Relaxed structures: Re(0001) on LaAlO3(10−10) (rhombohedral perovskite structure)

The metal film is strained to fit the substrate, and the learned potential PET-MAD placed it. DFT then relaxed the substrate's upper half and the film's two nearest planes, with the rest of the film rigid.

The substrate's slab alone (24 Al, 24 La and 72 O atoms), relaxed in r2SCAN+rVV10:
120
Lattice="-2.028 4.9542 0 -24.2049 -9.9083 0 0 0 29.359" pbc="T T F"
O -21.245 -8.366 5.501
O -9.143 -3.412 5.501
O -16.99 -1.504 5.5
O -4.887 3.45 5.5
La -13.257 -5.385 6.414
La -21.306 -2.979 6.414
La -1.154 -0.43 6.414
La -9.204 1.975 6.414
O -20.53 -5.211 6.62
O -14.267 -3.25 6.619
O -8.427 -0.256 6.62
O -2.165 1.704 6.619
Al -16.201 -6.616 6.667
Al -24.27 -4.164 6.667
Al -4.099 -1.662 6.667
Al -12.167 0.79 6.667
O -24.778 -5.816 6.94
O -17.72 -5.791 6.94
O -12.676 -0.862 6.94
O -5.618 -0.837 6.94
O -23.637 -8.256 7.311
O -18.623 -3.253 7.312
O -11.534 -3.302 7.311
O -6.52 1.701 7.312
Al -19.168 -4.97 7.87
Al -13.128 -2.465 7.869
Al -7.066 -0.016 7.87
Al -1.026 2.49 7.869
La -22.152 -6.216 8.011
La -16.13 -3.669 8.011
La -10.05 -1.262 8.011
La -4.028 1.285 8.011
O -15.211 -5.984 8.05
O -23.121 -3.922 8.05
O -3.108 -1.03 8.05
O -11.018 1.033 8.05
O -19.656 -6.692 8.636
O -7.554 -1.738 8.636
O -14.684 -1.581 8.636
O -2.582 3.373 8.636
O -20.601 -4.134 8.993
O -13.562 -4.066 8.992
O -8.498 0.82 8.993
O -1.46 0.888 8.992
O -24.276 -6.815 9.473
O -18.064 -4.731 9.473
O -12.173 -1.861 9.473
O -5.961 0.223 9.473
La -23.248 -9.512 9.594
Al -14.108 -5.771 9.596
La -11.146 -4.558 9.594
Al -22.185 -3.3 9.596
La -19.222 -2.089 9.595
Al -2.006 -0.817 9.596
Al -10.082 1.654 9.596
La -7.12 2.866 9.595
O -21.715 -7.362 10.194
O -16.621 -2.546 10.194
O -9.612 -2.408 10.194
O -4.518 2.408 10.194
O -15.58 -4.996 10.493
O -22.691 -4.886 10.493
O -3.478 -0.042 10.493
O -10.588 0.069 10.493
Al -23.206 -6.616 11.062
La -20.122 -5.34 11.054
Al -17.161 -4.123 11.063
La -14.068 -2.871 11.053
Al -11.103 -1.662 11.062
La -8.02 -0.386 11.054
Al -5.059 0.831 11.063
La -1.965 2.083 11.053
O -19.253 -7.641 11.174
O -7.15 -2.687 11.174
O -15.061 -0.621 11.174
O -2.959 4.333 11.174
O -23.755 -8.322 11.652
O -11.653 -3.367 11.652
O -18.749 -3.293 11.652
O -6.646 1.661 11.652
O -24.654 -5.847 12.02
O -17.654 -5.688 12.02
O -12.552 -0.893 12.02
O -5.552 -0.734 12.02
O -22.101 -6.42 12.611
O -16.236 -3.489 12.611
O -9.999 -1.465 12.611
O -4.133 1.465 12.611
La -15.165 -6.162 12.652
La -23.212 -3.763 12.652
La -3.062 -1.208 12.652
La -11.11 1.191 12.652
Al -18.148 -7.412 12.781
Al -26.215 -4.964 12.78
Al -6.045 -2.458 12.781
Al -14.113 -0.01 12.78
O -20.727 -4.175 13.334
O -13.681 -4.126 13.333
O -8.625 0.779 13.334
O -1.579 0.828 13.333
O -19.592 -6.586 13.72
O -14.563 -1.611 13.719
O -7.489 -1.632 13.72
O -2.461 3.343 13.719
O -23.058 -9.129 14.036
Al -21.114 -5.766 13.984
O -10.955 -4.175 14.036
Al -15.073 -3.263 13.984
O -18.817 -2.229 14.036
Al -9.012 -0.812 13.984
Al -2.971 1.691 13.984
O -6.715 2.725 14.036
La -24.059 -6.998 14.245
La -18.037 -4.449 14.245
La -11.957 -2.044 14.245
La -5.935 0.505 14.245
O -22.36 -5.9 15.145
O -16.055 -4.043 15.144
O -10.257 -0.946 15.145
O -3.952 0.912 15.144

The strained film alone (88 Re atoms), relaxed in r2SCAN+rVV10:
88
Lattice="-2.028 4.9542 0 -24.2049 -9.9083 0 0 0 29.359" pbc="T T F"
Re -24.215 -9.565 17.445
Re -19.722 -7.989 17.445
Re -22.476 -7.538 17.445
Re -25.229 -7.088 17.445
Re -17.983 -5.962 17.445
Re -20.736 -5.512 17.445
Re -23.49 -5.061 17.445
Re -13.49 -4.386 17.445
Re -16.243 -3.935 17.445
Re -18.997 -3.485 17.445
Re -8.997 -2.809 17.445
Re -11.75 -2.359 17.445
Re -14.504 -1.909 17.445
Re -17.257 -1.458 17.445
Re -4.504 -1.233 17.445
Re -7.257 -0.783 17.445
Re -10.011 -0.332 17.445
Re -12.764 0.118 17.445
Re -2.764 0.794 17.445
Re -5.518 1.244 17.445
Re -8.271 1.694 17.445
Re -3.778 3.271 17.445
Re -21.215 -8.497 19.567
Re -23.969 -8.046 19.567
Re -19.476 -6.47 19.567
Re -22.229 -6.02 19.567
Re -24.983 -5.569 19.567
Re -14.983 -4.894 19.567
Re -17.736 -4.443 19.567
Re -20.49 -3.993 19.567
Re -10.49 -3.317 19.567
Re -13.243 -2.867 19.567
Re -15.997 -2.417 19.567
Re -18.75 -1.966 19.567
Re -5.997 -1.741 19.567
Re -8.75 -1.291 19.567
Re -11.504 -0.84 19.567
Re -14.257 -0.39 19.567
Re -1.504 -0.165 19.567
Re -4.257 0.286 19.567
Re -7.011 0.736 19.567
Re -9.764 1.186 19.567
Re -2.518 2.312 19.567
Re -5.271 2.763 19.567
Re -24.219 -9.574 21.884
Re -19.726 -7.998 21.884
Re -22.48 -7.548 21.884
Re -25.233 -7.097 21.884
Re -17.987 -5.971 21.884
Re -20.74 -5.521 21.884
Re -23.494 -5.07 21.884
Re -13.494 -4.395 21.884
Re -16.247 -3.945 21.884
Re -19.001 -3.494 21.884
Re -9.001 -2.819 21.884
Re -11.754 -2.368 21.884
Re -14.508 -1.918 21.884
Re -17.261 -1.467 21.884
Re -4.508 -1.242 21.884
Re -7.261 -0.792 21.884
Re -10.015 -0.342 21.884
Re -12.768 0.109 21.884
Re -2.768 0.784 21.884
Re -5.522 1.235 21.884
Re -8.275 1.685 21.884
Re -3.782 3.262 21.884
Re -21.224 -8.523 24.109
Re -23.978 -8.073 24.109
Re -19.485 -6.497 24.109
Re -22.238 -6.046 24.109
Re -24.992 -5.596 24.109
Re -14.992 -4.92 24.109
Re -17.745 -4.47 24.109
Re -20.499 -4.02 24.109
Re -10.498 -3.344 24.109
Re -13.252 -2.894 24.109
Re -16.006 -2.443 24.109
Re -18.759 -1.993 24.109
Re -6.005 -1.768 24.109
Re -8.759 -1.317 24.109
Re -11.512 -0.867 24.109
Re -14.266 -0.417 24.109
Re -1.512 -0.191 24.109
Re -4.266 0.259 24.109
Re -7.019 0.709 24.109
Re -9.773 1.16 24.109
Re -2.526 2.286 24.109
Re -5.28 2.736 24.109
